Relaxed structures: Rb4TiSe4

In Rb4TiSe4, every Ti atom was replaced by Zr or Hf. Each began in the structure of Rb4TiSe4, and the atoms and the lattice relaxed within its symmetry.

Rb4ZrSe4 (P-43m), held on the lattice of Rb4TiSe4, relaxed in PBEsol (VASP):
{"group": "P-43m", "cell": {"a": 6.826}, "sites": [["Rb", "4e", 0.2096, 0.2096, 0.2096], ["Se", "4e", 0.2869, 0.2869, 0.7131], ["Zr", "1b", 0.5, 0.5, 0.5]]}
